Relaxed structures: P-3m1 MgBr2(0001) on P42/mnm TiO2(110)

6 cells of MgBr2(0001) on 4 of TiO2(110), with [1-100] along [1-10]; the film is strained by +3.1% and −2.0% in the plane and +0.2% along its normal. The learned potential PET-MAD placed the film on the substrate, for up to three pairs of terminations. DFT then relaxed up to 6 Å on each side of the interface, with the rest of the substrate held and the rest of the film rigid, and the same atoms of each slab alone.

The interface (36 Br, 18 Mg, 96 O and 48 Ti atoms), relaxed in r2SCAN+rVV10:
198
Lattice="0 6.4877 0 -11.8296 0 0 0 0 50.4" pbc="T T F"
O -11.819 6.484 6.83
O -8.862 6.484 6.83
O -5.905 6.484 6.83
O -2.947 6.484 6.83
Ti -10.333 0.003 7.892
Ti -7.375 0.003 7.892
Ti -4.418 0.003 7.892
Ti -1.461 0.003 7.892
O -10.346 2.026 7.958
O -7.389 2.026 7.958
O -4.431 2.026 7.958
O -1.474 2.026 7.958
O -10.345 4.46 7.964
O -7.387 4.46 7.964
O -4.43 4.46 7.964
O -1.473 4.46 7.964
Ti -11.826 3.245 8.286
Ti -8.869 3.245 8.286
Ti -5.911 3.245 8.286
Ti -2.954 3.245 8.286
O -8.872 0.003 9.369
O -5.915 0.003 9.369
O -2.957 0.003 9.369
O 0 0.003 9.369
O -8.872 3.242 10.083
O -5.915 3.242 10.083
O -2.957 3.242 10.083
O 0 3.242 10.083
Ti -11.818 6.487 11.221
Ti -8.861 6.487 11.221
Ti -5.903 6.487 11.221
Ti -2.946 6.487 11.221
O -10.351 1.298 11.33
O -7.394 1.298 11.33
O -4.436 1.298 11.33
O -1.479 1.298 11.33
O -10.352 5.187 11.329
O -7.394 5.187 11.329
O -4.437 5.187 11.329
O -1.48 5.187 11.329
Ti -10.351 3.243 11.441
Ti -7.394 3.243 11.441
Ti -4.437 3.243 11.441
Ti -1.479 3.243 11.441
O -8.872 3.244 12.617
O -5.915 3.244 12.617
O -2.957 3.244 12.617
O 0 3.244 12.617
O -8.872 0 13.321
O -5.915 0 13.321
O -2.957 0 13.321
O 0 0 13.321
Ti -10.351 0 14.591
Ti -7.394 0 14.591
Ti -4.436 0 14.591
Ti -1.479 0 14.591
O -10.351 1.974 14.591
O -7.394 1.974 14.591
O -4.436 1.974 14.591
O -1.479 1.974 14.591
Ti -8.872 3.244 14.591
Ti -5.915 3.244 14.591
Ti -2.957 3.244 14.591
Ti 0 3.244 14.591
O -10.351 4.514 14.591
O -7.394 4.514 14.591
O -4.436 4.514 14.591
O -1.479 4.514 14.591
O -8.872 0 15.861
O -5.915 0 15.861
O -2.957 0 15.861
O 0 0 15.861
O -8.872 3.244 16.565
O -5.915 3.244 16.565
O -2.957 3.244 16.565
O 0 3.244 16.565
Ti -8.872 0 17.835
Ti -5.915 0 17.835
Ti -2.957 0 17.835
Ti 0 0 17.835
O -10.351 1.27 17.835
O -7.394 1.27 17.835
O -4.436 1.27 17.835
O -1.479 1.27 17.835
Ti -10.351 3.244 17.835
Ti -7.394 3.244 17.835
Ti -4.436 3.244 17.835
Ti -1.479 3.244 17.835
O -10.351 5.218 17.835
O -7.394 5.218 17.835
O -4.436 5.218 17.835
O -1.479 5.218 17.835
O -8.872 3.244 19.105
O -5.915 3.244 19.105
O -2.957 3.244 19.105
O 0 3.244 19.105
O -8.872 0 19.809
O -5.915 0 19.809
O -2.957 0 19.809
O 0 0 19.809
Ti -10.35 6.416 20.996
Ti -7.393 6.415 20.995
Ti -4.435 6.415 20.995
Ti -1.478 6.416 20.996
O -10.35 1.944 21.083
O -7.393 1.944 21.088
O -4.437 1.944 21.088
O -1.48 1.944 21.083
O -10.352 4.538 21.076
O -7.394 4.537 21.072
O -4.436 4.537 21.072
O -1.478 4.538 21.076
Ti -8.872 3.185 21.183
Ti -5.915 3.186 21.183
Ti -2.957 3.185 21.183
Ti 0 3.184 21.183
O -0.001 0.001 22.355
O -8.872 6.482 22.354
O -5.915 6.477 22.354
O -2.958 6.482 22.354
O -2.958 3.25 23.031
O 0 3.239 23.032
O -8.873 3.25 23.031
O -5.915 3.261 23.031
Ti -8.873 0.006 24.162
Ti -5.916 0.007 24.161
Ti -2.959 0.006 24.162
Ti -0.001 0.008 24.163
O -7.394 1.223 24.449
O -4.437 1.223 24.449
O -10.351 1.226 24.475
O -1.48 1.225 24.475
Ti -10.353 3.253 24.503
Ti -7.395 3.252 24.502
Ti -4.438 3.252 24.502
Ti -1.48 3.253 24.503
O -10.352 5.278 24.46
O -7.395 5.276 24.485
O -4.436 5.276 24.485
O -1.479 5.278 24.46
O -8.873 3.247 25.562
O -5.916 3.21 25.562
O -2.959 3.246 25.562
O -0.001 3.284 25.563
Br -7.885 1.589 28.121
Br -3.951 1.588 28.121
Br -0.003 1.565 28.125
Br -9.867 4.883 28.142
Br -1.969 4.882 28.142
Br -5.918 4.905 28.15
Mg -9.86 2.681 29.591
Mg -5.918 2.689 29.596
Mg -1.976 2.68 29.591
Mg -7.889 5.942 29.657
Mg -3.946 5.941 29.657
Mg -0.003 5.926 29.657
Br -9.86 0.529 31.129
Br -5.918 0.538 31.135
Br -1.976 0.528 31.13
Br -7.891 3.747 31.097
Br -3.945 3.747 31.098
Br -0.003 3.736 31.099
Br -7.889 1.511 34.359
Br -3.946 1.511 34.359
Br -0.003 1.511 34.359
Br -9.861 4.755 34.359
Br -5.917 4.755 34.359
Br -1.974 4.755 34.359
Mg -9.861 2.588 35.852
Mg -5.917 2.588 35.852
Mg -1.974 2.588 35.852
Mg -7.889 5.832 35.852
Mg -3.946 5.832 35.852
Mg -0.002 5.832 35.852
Br -9.861 0.421 37.345
Br -5.917 0.421 37.345
Br -1.974 0.421 37.345
Br -7.889 3.665 37.345
Br -3.946 3.665 37.345
Br -0.002 3.665 37.345
Br -7.891 1.442 40.594
Br -3.947 1.442 40.594
Br -0.004 1.442 40.594
Br -9.862 4.686 40.594
Br -5.919 4.686 40.594
Br -1.976 4.686 40.594
Mg -9.866 2.514 42.083
Mg -5.922 2.514 42.083
Mg -1.979 2.514 42.083
Mg -7.894 5.758 42.083
Mg -3.951 5.758 42.083
Mg -0.007 5.758 42.083
Br -9.862 0.342 43.582
Br -5.919 0.342 43.582
Br -1.976 0.342 43.582
Br -7.891 3.586 43.582
Br -3.947 3.586 43.582
Br -0.004 3.586 43.582

The strained slab of P-3m1 MgBr2(0001) alone (36 Br and 18 Mg atoms), relaxed in r2SCAN+rVV10:
54
Lattice="0 6.4877 0 -11.8296 0 0 0 0 28.8" pbc="T T F"
Br -7.888 1.613 6.658
Br -3.946 1.613 6.659
Br -0.002 1.612 6.658
Br -9.859 4.856 6.659
Br -5.917 4.857 6.659
Br -1.974 4.856 6.659
Mg -9.861 2.686 8.157
Mg -5.919 2.687 8.157
Mg -1.975 2.686 8.156
Mg -7.89 5.931 8.157
Mg -3.947 5.931 8.158
Mg -0.004 5.93 8.157
Br -9.861 0.51 9.648
Br -5.917 0.511 9.647
Br -1.974 0.51 9.648
Br -7.889 3.755 9.647
Br -3.946 3.754 9.647
Br -0.002 3.753 9.647
Br -11.828 1.476 12.919
Br -7.885 1.476 12.919
Br -3.942 1.476 12.919
Br -9.856 4.72 12.919
Br -5.913 4.72 12.919
Br -1.97 4.72 12.919
Mg -9.856 2.553 14.412
Mg -5.913 2.553 14.412
Mg -1.97 2.553 14.412
Mg -11.828 5.797 14.412
Mg -7.885 5.797 14.412
Mg -3.941 5.797 14.412
Br -9.856 0.386 15.905
Br -5.913 0.386 15.905
Br -1.97 0.386 15.905
Br -11.828 3.63 15.905
Br -7.885 3.63 15.905
Br -3.941 3.63 15.905
Br -7.886 1.407 19.154
Br -3.943 1.407 19.154
Br 0 1.407 19.154
Br -9.858 4.65 19.154
Br -5.915 4.65 19.154
Br -1.972 4.65 19.154
Mg -9.861 2.478 20.643
Mg -5.918 2.478 20.643
Mg -1.975 2.478 20.643
Mg -7.89 5.722 20.643
Mg -3.946 5.722 20.643
Mg -0.003 5.722 20.643
Br -9.858 0.307 22.142
Br -5.915 0.307 22.142
Br -1.971 0.307 22.142
Br -7.886 3.55 22.142
Br -3.943 3.55 22.142
Br 0 3.55 22.142
